Relaxed structures from a DFT study of Bi at the Σ5 (210)[001] symmetric tilt grain boundary in fcc Al

They can include metastable forms and reference structures, such as a clean host or a free molecule. Learned potentials proposed many of the starting structures, and made any amorphous part.

A periodic cell (Al159Bi), relaxed in r2SCAN with the first 25 atoms held:
160
Lattice="9.9866 4.4662 0 0 8.9323 0 0 0 29.5646" pbc="T T T"
Al 1.997 0.936 0
Al 0 5.402 0
Al 3.995 5.402 0
Al 7.989 5.402 0
Al 5.992 9.868 0
Al 1.997 3.582 1.27
Al 5.992 3.583 1.27
Al 0 8.049 1.27
Al 3.995 8.049 1.27
Al 7.989 8.049 1.27
Al 0 1.785 1.966
Al 1.997 6.252 1.966
Al 5.992 6.252 1.966
Al 3.995 10.718 1.966
Al 7.989 10.718 1.966
Al 0 1.785 27.598
Al 1.997 6.252 27.598
Al 5.992 6.252 27.598
Al 3.995 10.718 27.598
Al 7.989 10.718 27.598
Al 1.997 3.582 28.295
Al 5.992 3.583 28.295
Al 0 8.049 28.295
Al 3.995 8.049 28.295
Al 7.989 8.049 28.295
Al 0.001 4.489 2.891
Al 3.995 4.488 2.888
Al 7.991 4.487 2.89
Al 1.998 8.953 2.893
Al 5.993 8.955 2.891
Al 1.996 2.668 3.83
Al -0.001 7.133 3.833
Al 3.994 7.134 3.83
Al 7.989 7.134 3.831
Al 5.99 11.601 3.83
Al 1.994 5.365 4.682
Al 5.989 5.363 4.682
Al 9.984 5.361 4.682
Al 3.993 9.83 4.68
Al 7.988 9.829 4.68
Al 0 3.58 5.572
Al 3.993 3.577 5.574
Al 7.991 3.576 5.579
Al 1.995 8.042 5.58
Al 5.994 8.044 5.573
Al 2 1.777 6.466
Al 0.002 6.246 6.479
Al 3.994 6.243 6.468
Al 7.99 6.242 6.467
Al 5.995 10.71 6.466
Al 1.996 4.461 7.356
Al 5.994 4.455 7.357
Al 0 8.924 7.374
Al 3.997 8.919 7.357
Al 7.994 8.926 7.356
Al 0.001 2.676 8.231
Al 3.994 2.668 8.245
Al 5.996 7.133 8.243
Al 1.992 7.133 8.263
Al 8 11.6 8.265
Al 3.995 5.34 9.134
Al 7.984 5.338 9.134
Al 2.008 9.804 9.135
Al 5.996 9.806 9.134
Al 0.003 5.337 9.166
Al 5.996 3.543 10.021
Al 2.007 3.561 10.025
Al 4.001 8.009 10.025
Al 7.989 8.026 10.027
Al 0.006 8.017 10.08
Al 0.003 1.798 10.824
Al 2.001 6.229 10.922
Al 5.988 6.249 10.885
Al 4.005 10.714 10.883
Al 7.991 10.695 10.919
Al 7.94 4.396 11.794
Al 4.041 4.461 11.815
Al 2.049 8.867 11.793
Al 5.947 8.928 11.816
Al 0 4.41 11.881
Al 2.125 2.732 12.708
Al 7.86 7.202 12.704
Al 0.001 7.073 12.822
Al 4.027 7.117 12.777
Al 5.963 11.582 12.777
Al 2.048 5.324 13.517
Al 6.014 5.307 13.509
Al 3.983 9.775 13.509
Al 7.948 9.789 13.515
Bi 9.984 5.508 13.715
Al 4.015 3.458 14.801
Al 5.98 7.933 14.799
Al 7.839 12.293 14.849
Al 0.012 3.854 14.891
Al 2.166 7.822 14.851
Al 2.062 5.303 16.098
Al 6.003 5.293 16.075
Al 3.982 9.761 16.074
Al 7.928 9.767 16.095
Al 9.983 5.26 16.365
Al 0.006 7.074 16.744
Al 2.001 2.642 16.815
Al 4.043 7.094 16.834
Al 7.993 7.109 16.817
Al 5.952 11.558 16.834
Al 0.004 4.423 17.74
Al 5.982 8.875 17.747
Al 4.009 4.408 17.752
Al 7.94 4.385 17.776
Al 2.049 8.851 17.774
Al 1.997 6.225 18.673
Al 6.004 6.221 18.676
Al 3.986 10.687 18.676
Al 7.993 10.691 18.671
Al 0.001 1.802 18.765
Al 2.004 3.542 19.537
Al 0.003 8.007 19.515
Al 7.988 8.009 19.539
Al 5.982 3.525 19.553
Al 4.009 7.994 19.555
Al 0.004 5.326 20.427
Al 3.999 5.322 20.426
Al 7.987 5.321 20.441
Al 2.006 9.786 20.441
Al 5.996 9.786 20.425
Al 0.003 2.668 21.349
Al 3.993 2.651 21.321
Al 1.997 7.119 21.317
Al 5.998 7.117 21.319
Al 7.994 11.585 21.318
Al 2.001 4.444 22.213
Al 5.991 4.439 22.216
Al 0.001 8.906 22.206
Al 4 8.907 22.216
Al 7.987 8.912 22.213
Al 1.997 1.763 23.107
Al 0 6.23 23.101
Al 3.995 6.229 23.102
Al 7.988 6.229 23.108
Al 5.991 10.696 23.102
Al 3.993 3.564 23.997
Al 1.994 8.029 23.994
Al 5.99 8.029 23.996
Al 9.984 8.034 24.003
Al 7.988 12.495 23.994
Al 9.985 5.349 24.884
Al 1.997 5.351 24.887
Al 5.991 5.35 24.888
Al 3.994 9.817 24.887
Al 7.987 9.817 24.883
Al 1.998 2.657 25.74
Al 0 7.123 25.736
Al 3.994 7.122 25.738
Al 7.99 7.123 25.739
Al 5.994 11.589 25.736
Al 3.993 4.481 26.673
Al 7.989 4.479 26.672
Al 1.996 8.946 26.673
Al 5.992 8.946 26.674
Al 9.984 8.947 26.675

A periodic cell (Al160Bi), relaxed in r2SCAN with the first 25 atoms held:
161
Lattice="9.9866 4.4662 0 0 8.9323 0 0 0 29.5646" pbc="T T T"
Al 1.997 0.936 0
Al 0 5.402 0
Al 3.995 5.402 0
Al 7.989 5.402 0
Al 5.992 9.868 0
Al 1.997 3.582 1.27
Al 5.992 3.583 1.27
Al 0 8.049 1.27
Al 3.995 8.049 1.27
Al 7.989 8.049 1.27
Al 0 1.785 1.966
Al 1.997 6.252 1.966
Al 5.992 6.252 1.966
Al 3.995 10.718 1.966
Al 7.989 10.718 1.966
Al 0 1.785 27.598
Al 1.997 6.252 27.598
Al 5.992 6.252 27.598
Al 3.995 10.718 27.598
Al 7.989 10.718 27.598
Al 1.997 3.582 28.295
Al 5.992 3.583 28.295
Al 0 8.049 28.295
Al 3.995 8.049 28.295
Al 7.989 8.049 28.295
Al 0.001 4.483 2.881
Al 3.996 4.483 2.875
Al 7.989 4.479 2.876
Al 1.998 8.945 2.878
Al 5.993 8.948 2.877
Al 1.996 2.656 3.814
Al 3.997 7.118 3.813
Al 7.987 7.121 3.814
Al 5.989 11.586 3.815
Al 9.985 11.583 3.818
Al 9.983 5.345 4.65
Al 1.995 5.344 4.664
Al 5.99 5.342 4.66
Al 3.991 9.807 4.658
Al 7.989 9.808 4.662
Al 3.993 3.553 5.547
Al 1.996 8.017 5.547
Al 5.993 8.017 5.549
Al 7.989 12.484 5.545
Al 9.986 8.021 5.551
Al 1.998 1.751 6.433
Al 0.003 6.212 6.449
Al 4 6.209 6.436
Al 7.991 6.218 6.434
Al 5.992 10.675 6.433
Al 1.994 4.421 7.332
Al 5.996 4.417 7.318
Al -0.001 8.897 7.302
Al 3.994 8.881 7.318
Al 7.996 8.888 7.33
Al -0.001 2.633 8.205
Al 3.994 2.625 8.204
Al 2.003 7.086 8.205
Al 5.995 7.09 8.203
Al 7.986 11.556 8.205
Al 0.004 5.286 9.136
Al 4.012 5.285 9.086
Al 7.979 5.302 9.078
Al 5.977 9.749 9.087
Al 2.013 9.765 9.083
Al 0.005 7.997 9.907
Al 2.012 3.496 9.997
Al 5.985 3.49 9.966
Al 4.01 7.956 9.972
Al 7.985 7.962 9.997
Al 0 1.726 10.808
Al 2.059 6.148 10.838
Al 7.935 10.618 10.836
Al 5.989 6.194 10.851
Al 4.004 10.661 10.852
Al 7.916 4.352 11.697
Al 2.071 8.819 11.708
Al 4.046 4.378 11.781
Al 5.945 8.846 11.778
Al 0 4.293 11.853
Al 0.004 6.972 12.363
Al 2.071 2.638 12.716
Al 4.027 7.068 12.727
Al 7.912 7.111 12.711
Al 5.968 11.537 12.728
Al 2.115 5.245 13.472
Al 6.012 5.271 13.488
Al 3.992 9.74 13.489
Al 7.89 9.711 13.472
Bi 9.975 5.151 13.675
Al 4.022 3.447 14.791
Al 0.008 6.239 14.782
Al 5.984 7.922 14.782
Al 0.025 3.535 14.933
Al 2.354 7.816 14.865
Al 7.654 12.287 14.872
Al 2.132 5.297 16.123
Al 5.98 5.332 16.082
Al 4.014 9.796 16.082
Al 7.867 9.761 16.12
Al 0.011 0.949 16.363
Al 2.045 2.679 16.857
Al 4.052 7.126 16.902
Al 7.967 7.145 16.853
Al 5.949 11.589 16.903
Al 0.012 7.243 17.091
Al 4.037 4.437 17.814
Al 0.009 4.47 17.752
Al 7.949 4.458 17.803
Al 2.054 8.923 17.811
Al 5.967 8.903 17.813
Al 2.02 6.254 18.723
Al 6.01 6.252 18.72
Al 3.994 10.716 18.722
Al 7.982 10.721 18.719
Al 0.007 1.843 18.813
Al 2.008 3.576 19.572
Al 6 3.557 19.595
Al 4 8.026 19.599
Al 7.993 8.045 19.575
Al 0.006 8.068 19.659
Al 4.01 5.347 20.473
Al 0.009 5.351 20.463
Al 7.987 5.359 20.483
Al 2.015 9.825 20.485
Al 5.994 9.812 20.472
Al 0.008 2.695 21.389
Al 4 2.679 21.356
Al 2.008 7.14 21.364
Al 6.001 7.145 21.354
Al 7.992 11.607 21.363
Al 2.003 4.465 22.242
Al 5.996 4.46 22.246
Al 4.001 8.931 22.25
Al 7.992 8.934 22.242
Al 0.006 0.005 22.266
Al 2.002 1.784 23.135
Al 0.003 6.248 23.127
Al 4 6.248 23.132
Al 7.988 6.25 23.133
Al 5.991 10.714 23.131
Al 0 3.585 24.029
Al 3.995 3.58 24.02
Al 7.989 3.578 24.021
Al 1.998 8.044 24.021
Al 5.993 8.046 24.019
Al 0.001 0.899 24.913
Al 1.999 5.362 24.904
Al 5.993 5.36 24.907
Al 3.995 9.828 24.907
Al 7.989 9.829 24.901
Al 0.002 7.131 25.749
Al 2.001 2.667 25.753
Al 3.997 7.13 25.753
Al 7.99 7.134 25.753
Al 5.993 11.597 25.751
Al 3.994 4.486 26.687
Al 7.989 4.485 26.687
Al 1.998 8.952 26.688
Al 5.992 8.954 26.688
Al 9.985 8.954 26.687

A periodic cell (Al160), relaxed in r2SCAN with the first 25 atoms held:
160
Lattice="9.9866 4.4662 0 0 8.9323 0 0 0 29.5646" pbc="T T T"
Al 1.997 0.936 0
Al 0 5.402 0
Al 3.995 5.402 0
Al 7.989 5.402 0
Al 5.992 9.868 0
Al 1.997 3.582 1.27
Al 5.992 3.583 1.27
Al 0 8.049 1.27
Al 3.995 8.049 1.27
Al 7.989 8.049 1.27
Al 0 1.785 1.966
Al 1.997 6.252 1.966
Al 5.992 6.252 1.966
Al 3.995 10.718 1.966
Al 7.989 10.718 1.966
Al 0 1.785 27.598
Al 1.997 6.252 27.598
Al 5.992 6.252 27.598
Al 3.995 10.718 27.598
Al 7.989 10.718 27.598
Al 1.997 3.582 28.295
Al 5.992 3.583 28.295
Al 0 8.049 28.295
Al 3.995 8.049 28.295
Al 7.989 8.049 28.295
Al 0.001 4.49 2.903
Al 3.995 4.494 2.896
Al 7.99 4.492 2.901
Al 1.997 8.96 2.898
Al 5.993 8.955 2.901
Al 1.996 2.679 3.843
Al 3.993 7.14 3.841
Al 7.988 7.144 3.843
Al 5.991 11.609 3.842
Al 9.984 11.607 3.842
Al 1.992 5.373 4.699
Al 5.991 5.377 4.697
Al 9.984 5.378 4.693
Al 3.99 9.839 4.696
Al 7.991 9.839 4.698
Al 0.001 3.588 5.604
Al 3.994 3.596 5.591
Al 7.99 3.591 5.593
Al 1.996 8.057 5.589
Al 5.992 8.057 5.591
Al 1.994 1.8 6.493
Al 0 6.26 6.497
Al 3.995 6.259 6.487
Al 7.995 6.264 6.494
Al 5.994 10.729 6.488
Al 0.001 0.02 7.372
Al 1.991 4.474 7.393
Al 6.001 4.48 7.385
Al 3.989 8.943 7.388
Al 8.001 8.938 7.393
Al 0.005 2.688 8.32
Al 3.996 2.698 8.276
Al 1.994 7.159 8.273
Al 5.996 7.16 8.278
Al 7.999 11.628 8.273
Al 1.992 0.912 9.179
Al 0.005 5.368 9.196
Al 3.989 5.361 9.161
Al 8.004 5.377 9.175
Al 6.004 9.825 9.164
Al 0.005 8.083 10.028
Al 1.973 3.586 10.107
Al 6.025 3.577 10.058
Al 3.972 8.039 10.054
Al 8.023 8.05 10.104
Al 4.01 1.807 10.902
Al 1.99 6.287 10.938
Al 5.988 6.27 10.903
Al 8.005 10.753 10.94
Al 0 1.787 11.067
Al 4.034 4.426 11.793
Al 5.958 8.891 11.793
Al 7.978 4.514 11.891
Al 2.014 8.979 11.899
Al 0.002 4.514 12.003
Al 0.008 7.415 12.68
Al 1.991 2.653 12.828
Al 5.974 2.709 12.764
Al 7.998 7.114 12.832
Al 4.021 7.175 12.764
Al 2.219 5.311 13.492
Al 5.961 5.364 13.509
Al 4.038 9.827 13.51
Al 7.774 9.769 13.495
Al 0.003 5.945 14.734
Al 0.007 3.27 14.754
Al 4.026 3.486 14.799
Al 5.975 7.948 14.796
Al 2.096 7.957 14.767
Al 7.915 12.419 14.768
Al 0.007 0.725 15.778
Al 2.141 5.258 16.099
Al 5.962 5.309 16.068
Al 7.848 9.725 16.099
Al 4.022 9.774 16.066
Al 1.99 2.591 16.73
Al 8.009 7.053 16.72
Al 3.999 7.115 16.799
Al 5.994 11.581 16.798
Al 0.005 7.146 16.98
Al 0.005 4.388 17.643
Al 8.001 4.418 17.676
Al 1.992 8.885 17.678
Al 4.028 4.378 17.762
Al 5.965 8.844 17.762
Al 0.003 1.722 18.548
Al 2.013 6.21 18.663
Al 6 6.212 18.655
Al 3.995 10.678 18.651
Al 7.983 10.676 18.661
Al 1.987 3.514 19.479
Al 6.016 3.52 19.515
Al 3.98 7.987 19.516
Al 8.011 7.981 19.479
Al 0.003 8.009 19.567
Al 0.005 5.301 20.389
Al 4.002 5.306 20.412
Al 8.001 5.317 20.385
Al 1.995 9.785 20.386
Al 5.993 9.773 20.413
Al 0.002 2.637 21.268
Al 3.996 2.646 21.292
Al 2 7.108 21.306
Al 5.996 7.113 21.291
Al 7.992 11.573 21.306
Al 1.995 4.428 22.18
Al 6 4.433 22.187
Al 0.003 8.906 22.203
Al 3.991 8.902 22.19
Al 7.995 8.897 22.181
Al 1.997 1.757 23.08
Al 0 6.22 23.08
Al 3.997 6.223 23.086
Al 7.991 6.224 23.078
Al 5.991 10.688 23.088
Al 3.996 3.557 23.976
Al 1.993 8.023 23.978
Al 5.99 8.026 23.977
Al 9.985 8.02 23.969
Al 7.988 12.489 23.982
Al 1.993 5.347 24.866
Al 5.995 5.345 24.871
Al 9.985 5.348 24.878
Al 3.991 9.814 24.872
Al 7.99 9.811 24.867
Al 1.997 2.655 25.726
Al 0.001 7.119 25.728
Al 3.995 7.12 25.729
Al 7.992 7.12 25.727
Al 5.994 11.585 25.728
Al 0 4.477 26.662
Al 3.994 4.477 26.663
Al 7.988 4.478 26.667
Al 1.998 8.945 26.665
Al 5.991 8.944 26.664

A periodic cell (Al159Bi), relaxed in r2SCAN with the first 25 atoms held:
160
Lattice="9.9866 4.4662 0 0 8.9323 0 0 0 29.5646" pbc="T T T"
Al 1.997 0.936 0
Al 0 5.402 0
Al 3.995 5.402 0
Al 7.989 5.402 0
Al 5.992 9.868 0
Al 1.997 3.582 1.27
Al 5.992 3.583 1.27
Al 0 8.049 1.27
Al 3.995 8.049 1.27
Al 7.989 8.049 1.27
Al 0 1.785 1.966
Al 1.997 6.252 1.966
Al 5.992 6.252 1.966
Al 3.995 10.718 1.966
Al 7.989 10.718 1.966
Al 0 1.785 27.598
Al 1.997 6.252 27.598
Al 5.992 6.252 27.598
Al 3.995 10.718 27.598
Al 7.989 10.718 27.598
Al 1.997 3.582 28.295
Al 5.992 3.583 28.295
Al 0 8.049 28.295
Al 3.995 8.049 28.295
Al 7.989 8.049 28.295
Al 0.001 4.492 2.892
Al 3.994 4.493 2.892
Al 7.992 4.492 2.891
Al 1.997 8.961 2.888
Al 5.992 8.958 2.896
Al 1.993 2.675 3.834
Al 3.991 7.142 3.83
Al 7.992 7.14 3.836
Al 5.992 11.608 3.829
Al 9.984 11.607 3.833
Al 1.99 5.373 4.684
Al 5.991 5.374 4.682
Al 9.983 5.373 4.693
Al 3.988 9.84 4.683
Al 7.989 9.839 4.684
Al 3.99 3.589 5.578
Al 7.993 3.592 5.58
Al 1.99 8.06 5.579
Al 5.994 8.056 5.58
Al 9.984 8.055 5.586
Al 1.992 1.792 6.483
Al -0.001 6.26 6.48
Al 3.992 6.264 6.461
Al 7.995 6.258 6.486
Al 5.995 10.731 6.46
Al 0 0.009 7.392
Al 1.997 4.481 7.36
Al 5.99 4.478 7.356
Al 3.995 8.945 7.357
Al 7.987 8.946 7.359
Al 0.002 2.7 8.28
Al 3.991 2.689 8.255
Al 1.998 7.166 8.259
Al 5.992 7.154 8.254
Al 7.99 11.631 8.258
Al 3.995 5.383 9.123
Al 5.993 9.849 9.124
Al 9.985 9.851 9.142
Al 7.989 5.344 9.17
Al 2.002 9.813 9.17
Al 2.023 3.562 10.015
Al 5.98 3.598 10.024
Al 7.967 8.029 10.01
Al 4.01 8.064 10.028
Al 0.004 8.021 10.119
Al 0.003 1.737 10.898
Al 3.992 1.802 10.916
Al 2.063 6.345 10.925
Al 5.997 6.267 10.917
Al 7.925 10.818 10.918
Al 3.965 4.483 11.765
Al 6.021 8.952 11.766
Al 7.966 4.491 11.925
Al 2.022 8.963 11.929
Bi 9.984 8.954 12.185
Al 5.903 2.788 12.728
Al 4.09 7.257 12.734
Al 2.184 2.649 12.946
Al 7.801 7.118 12.94
Al 0.003 7.321 12.995
Al 0.002 1.04 13.536
Al 5.849 5.34 13.555
Al 2.33 5.516 13.627
Al 4.143 9.812 13.556
Al 7.661 9.977 13.635
Al 7.949 3.577 14.839
Al 2.053 8.049 14.833
Al 4.031 3.48 14.902
Al 5.97 7.95 14.909
Al 0.003 3.387 15.069
Al 1.962 5.255 16.121
Al 5.989 5.291 16.111
Al 9.985 5.257 16.105
Al 8.022 9.719 16.127
Al 4.001 9.756 16.112
Al 2.018 2.599 16.845
Al 0.005 7.082 16.78
Al 3.982 7.08 16.818
Al 7.976 7.064 16.85
Al 6.011 11.544 16.816
Al 3.994 4.386 17.744
Al 7.993 4.383 17.744
Al 1.999 8.849 17.742
Al 5.996 8.851 17.749
Al 0.002 4.389 17.797
Al 0.003 1.734 18.682
Al 1.994 6.207 18.673
Al 5.988 6.205 18.687
Al 4.005 10.669 18.687
Al 7.995 10.673 18.676
Al 2.004 3.511 19.543
Al 5.999 3.514 19.534
Al 0.004 7.977 19.527
Al 3.996 7.981 19.535
Al 7.989 7.978 19.546
Al 0.004 5.308 20.439
Al 3.995 5.303 20.424
Al 7.994 5.3 20.427
Al 2.003 9.767 20.425
Al 6.001 9.768 20.425
Al 0.003 2.637 21.32
Al 4 2.639 21.32
Al 1.999 7.104 21.316
Al 5.992 7.105 21.322
Al 7.992 11.572 21.317
Al 1.998 4.429 22.211
Al 5.993 4.429 22.21
Al 0.001 8.893 22.208
Al 3.998 8.895 22.21
Al 7.991 8.894 22.214
Al 1.998 1.751 23.1
Al 0 6.219 23.105
Al 3.994 6.218 23.099
Al 7.99 6.218 23.101
Al 5.994 10.683 23.1
Al 3.993 3.555 23.994
Al 1.996 8.021 23.992
Al 5.991 8.02 23.995
Al 9.985 8.02 23.994
Al 7.988 12.486 23.992
Al -0.001 0.877 24.883
Al 1.996 5.344 24.884
Al 5.991 5.345 24.883
Al 3.993 9.809 24.882
Al 7.988 9.809 24.885
Al 1.998 2.651 25.736
Al 0 7.118 25.737
Al 3.996 7.118 25.735
Al 7.992 7.118 25.736
Al 5.994 11.584 25.735
Al -0.001 4.477 26.671
Al 3.994 4.477 26.671
Al 7.989 4.477 26.671
Al 1.996 8.943 26.67
Al 5.991 8.943 26.671

A periodic cell (Al159Bi), relaxed in r2SCAN with the first 25 atoms held:
160
Lattice="9.9866 4.4662 0 0 8.9323 0 0 0 29.5646" pbc="T T T"
Al 1.997 0.936 0
Al 0 5.402 0
Al 3.995 5.402 0
Al 7.989 5.402 0
Al 5.992 9.868 0
Al 1.997 3.582 1.27
Al 5.992 3.583 1.27
Al 0 8.049 1.27
Al 3.995 8.049 1.27
Al 7.989 8.049 1.27
Al 0 1.785 1.966
Al 1.997 6.252 1.966
Al 5.992 6.252 1.966
Al 3.995 10.718 1.966
Al 7.989 10.718 1.966
Al 0 1.785 27.598
Al 1.997 6.252 27.598
Al 5.992 6.252 27.598
Al 3.995 10.718 27.598
Al 7.989 10.718 27.598
Al 1.997 3.582 28.295
Al 5.992 3.583 28.295
Al 0 8.049 28.295
Al 3.995 8.049 28.295
Al 7.989 8.049 28.295
Al 0.001 4.492 2.883
Al 3.995 4.487 2.89
Al 7.994 4.487 2.897
Al 1.997 8.952 2.897
Al 5.993 8.953 2.89
Al 1.997 2.663 3.83
Al -0.001 7.135 3.84
Al 3.994 7.131 3.834
Al 7.988 7.129 3.828
Al 5.992 11.598 3.833
Al 1.995 5.365 4.683
Al 5.989 5.356 4.683
Al 9.984 5.359 4.697
Al 3.994 9.821 4.683
Al 7.986 9.83 4.682
Al 0 3.585 5.553
Al 3.99 3.568 5.578
Al 1.994 8.037 5.593
Al 5.995 8.035 5.574
Al 7.994 12.503 5.595
Al 2.01 1.771 6.47
Al 0.002 6.238 6.496
Al 4 6.237 6.473
Al 7.98 6.236 6.465
Al 5.99 10.704 6.475
Al 5.979 4.439 7.358
Al 2.015 4.458 7.362
Al 0.002 8.915 7.404
Al 4.011 8.906 7.361
Al 7.976 8.924 7.36
Al 0 2.693 8.148
Al 4.005 2.671 8.263
Al 2.017 7.107 8.281
Al 5.987 7.136 8.262
Al 7.976 11.572 8.28
Al 7.909 5.286 9.108
Al 2.087 9.753 9.114
Al 0.006 5.287 9.187
Al 4.046 5.355 9.175
Al 5.95 9.822 9.171
Al 2.104 3.625 10.034
Al 7.896 8.096 10.019
Al 5.979 3.534 10.092
Al 0.01 7.897 10.063
Al 4.029 7.998 10.095
Al 7.967 10.703 10.946
Bi 0 1.822 10.972
Al 2.037 6.24 10.951
Al 6.045 6.233 10.976
Al 3.961 10.697 10.977
Al 3.996 4.422 11.899
Al 6.01 8.885 11.898
Al 7.926 4.342 11.987
Al 0.009 4.565 11.969
Al 2.081 8.806 11.99
Al 4.051 7.106 12.845
Al 5.955 11.572 12.847
Al 0.012 7.164 12.857
Al 2.091 2.68 13.054
Al 7.914 7.146 13.067
Al 5.961 5.291 13.578
Al 2.038 5.378 13.556
Al 4.05 9.755 13.575
Al 7.972 9.846 13.556
Al 0.017 0.824 13.675
Al 0.014 3.519 14.839
Al 4.05 3.515 14.882
Al 2.029 7.973 14.862
Al 5.955 7.983 14.88
Al 7.982 12.443 14.865
Al 1.993 5.334 16.104
Al 5.995 5.332 16.12
Al 3.989 9.799 16.119
Al 7.991 9.8 16.104
Al 0 0.854 16.179
Al 2.002 2.666 16.798
Al 0.004 7.122 16.815
Al 3.998 7.124 16.82
Al 7.993 7.132 16.795
Al 5.998 11.588 16.819
Al 0.003 4.428 17.735
Al 3.995 4.432 17.741
Al 5.996 8.897 17.74
Al 7.984 4.428 17.758
Al 2.007 8.894 17.759
Al 0.003 1.792 18.696
Al 1.998 6.247 18.677
Al 5.996 6.25 18.681
Al 3.996 10.716 18.68
Al 7.994 10.713 18.677
Al 2 3.554 19.53
Al 5.993 3.553 19.536
Al 0.004 8.018 19.536
Al 4 8.019 19.536
Al 7.993 8.021 19.529
Al 0.004 5.337 20.423
Al 4 5.339 20.423
Al 7.993 5.338 20.428
Al 2.002 9.805 20.428
Al 5.996 9.805 20.424
Al 0.003 2.673 21.323
Al 3.996 2.67 21.317
Al 2.001 7.137 21.317
Al 5.996 7.137 21.317
Al 7.993 11.601 21.318
Al 1.999 4.455 22.207
Al 5.993 4.456 22.21
Al 0.001 8.921 22.209
Al 3.997 8.921 22.208
Al 7.991 8.922 22.207
Al 1.998 1.775 23.1
Al -0.001 6.239 23.099
Al 3.995 6.241 23.098
Al 7.99 6.241 23.101
Al 5.991 10.707 23.099
Al 3.993 3.573 23.991
Al 7.987 3.573 23.993
Al 1.996 8.04 23.991
Al 5.99 8.039 23.992
Al 9.984 8.04 23.994
Al -0.001 0.891 24.883
Al 1.997 5.359 24.883
Al 5.99 5.359 24.883
Al 3.993 9.824 24.883
Al 7.988 9.824 24.883
Al 1.998 2.662 25.735
Al 0.001 7.129 25.735
Al 3.996 7.129 25.735
Al 7.991 7.129 25.735
Al 5.992 11.594 25.735
Al 3.994 4.483 26.671
Al 7.988 4.483 26.672
Al 1.996 8.949 26.671
Al 5.991 8.949 26.671
Al 9.985 8.949 26.671

A periodic cell (Al160), relaxed in r2SCAN with the first 25 atoms held:
160
Lattice="9.9866 4.4662 0 0 8.9323 0 0 0 29.5646" pbc="T T T"
Al 1.997 0.936 0
Al 0 5.402 0
Al 3.995 5.402 0
Al 7.989 5.402 0
Al 5.992 9.868 0
Al 1.997 3.582 1.27
Al 5.992 3.583 1.27
Al 0 8.049 1.27
Al 3.995 8.049 1.27
Al 7.989 8.049 1.27
Al 0 1.785 1.966
Al 1.997 6.252 1.966
Al 5.992 6.252 1.966
Al 3.995 10.718 1.966
Al 7.989 10.718 1.966
Al 0 1.785 27.598
Al 1.997 6.252 27.598
Al 5.992 6.252 27.598
Al 3.995 10.718 27.598
Al 7.989 10.718 27.598
Al 1.997 3.582 28.295
Al 5.992 3.583 28.295
Al 0 8.049 28.295
Al 3.995 8.049 28.295
Al 7.989 8.049 28.295
Al 0.001 4.487 2.903
Al 3.996 4.487 2.903
Al 7.99 4.487 2.903
Al 1.999 8.953 2.903
Al 5.993 8.953 2.903
Al 1.996 2.667 3.845
Al 3.993 7.133 3.845
Al 7.988 7.133 3.845
Al 5.991 11.599 3.845
Al 9.985 11.599 3.845
Al 1.995 5.361 4.701
Al 5.99 5.361 4.701
Al 9.984 5.36 4.702
Al 3.992 9.827 4.701
Al 7.987 9.827 4.701
Al 0 3.573 5.601
Al 3.995 3.573 5.601
Al 7.99 3.573 5.601
Al 1.997 8.039 5.601
Al 5.992 8.039 5.601
Al 1.999 1.773 6.497
Al 0.001 6.239 6.497
Al 3.996 6.239 6.497
Al 7.991 6.239 6.497
Al 5.993 10.705 6.497
Al 2 4.451 7.394
Al 5.994 4.451 7.394
Al 0.002 8.917 7.394
Al 3.997 8.917 7.394
Al 7.992 8.917 7.394
Al 0.003 2.663 8.291
Al 3.998 2.663 8.29
Al 2.001 7.129 8.29
Al 5.995 7.129 8.29
Al 7.993 11.595 8.29
Al 0.005 5.329 9.187
Al 3.999 5.329 9.186
Al 7.994 5.329 9.187
Al 2.002 9.795 9.186
Al 5.997 9.795 9.186
Al 2.004 3.541 10.086
Al 5.999 3.541 10.086
Al 0.007 8.007 10.087
Al 4.002 8.007 10.086
Al 7.997 8.007 10.086
Al 0.006 1.769 10.943
Al 2.004 6.236 10.942
Al 5.998 6.235 10.942
Al 4.001 10.702 10.942
Al 7.995 10.702 10.942
Al 0.004 4.415 11.885
Al 3.999 4.415 11.884
Al 7.993 4.414 11.884
Al 2.001 8.88 11.884
Al 5.995 8.881 11.884
Al 2.002 2.65 12.823
Al 0.004 7.115 12.826
Al 3.999 7.117 12.824
Al 7.992 7.116 12.823
Al 5.996 11.583 12.824
Al 0.006 0.853 13.516
Al 2.005 5.32 13.516
Al 5.998 5.32 13.516
Al 4.001 9.786 13.516
Al 7.994 9.786 13.516
Al 0.008 3.513 14.787
Al 4.004 3.512 14.787
Al 2.007 7.978 14.787
Al 5.999 7.978 14.787
Al 7.997 12.444 14.787
Al 1.995 5.34 16.061
Al 5.988 5.34 16.061
Al 9.983 5.339 16.06
Al 3.991 9.806 16.06
Al 7.984 9.806 16.061
Al 2 2.672 16.759
Al 0.002 7.137 16.757
Al 3.997 7.138 16.758
Al 7.99 7.138 16.759
Al 5.994 11.604 16.758
Al 0 4.439 17.695
Al 3.995 4.44 17.696
Al 7.989 4.439 17.695
Al 1.997 8.905 17.695
Al 5.992 8.906 17.696
Al 0 1.792 18.632
Al 3.995 1.792 18.633
Al 1.997 6.258 18.633
Al 5.992 6.258 18.633
Al 7.989 10.724 18.633
Al 1.999 3.561 19.491
Al 5.994 3.561 19.492
Al 0.002 8.027 19.491
Al 3.997 8.028 19.492
Al 7.992 8.027 19.492
Al 0.003 5.346 20.386
Al 3.997 5.346 20.386
Al 7.992 5.346 20.386
Al 2 9.812 20.386
Al 5.995 9.812 20.386
Al 0.001 2.677 21.281
Al 3.996 2.677 21.282
Al 1.998 7.143 21.282
Al 5.993 7.143 21.282
Al 7.99 11.609 21.282
Al 1.997 4.461 22.178
Al 5.992 4.461 22.178
Al 0 8.927 22.178
Al 3.995 8.928 22.178
Al 7.989 8.928 22.178
Al 1.996 1.78 23.075
Al 3.993 6.246 23.075
Al 7.988 6.246 23.075
Al 5.991 10.712 23.075
Al 9.985 10.712 23.074
Al 3.992 3.577 23.971
Al 7.986 3.576 23.971
Al 1.994 8.043 23.971
Al 5.989 8.043 23.971
Al 9.984 8.043 23.971
Al 1.995 5.361 24.865
Al 5.99 5.361 24.866
Al 9.984 5.361 24.865
Al 3.992 9.828 24.865
Al 7.987 9.828 24.865
Al 1.997 2.664 25.724
Al 0 7.131 25.723
Al 3.994 7.131 25.723
Al 7.99 7.131 25.724
Al 5.992 11.597 25.723
Al 3.993 4.483 26.661
Al 7.988 4.483 26.66
Al 1.996 8.949 26.66
Al 5.991 8.949 26.66
Al 9.985 8.949 26.66
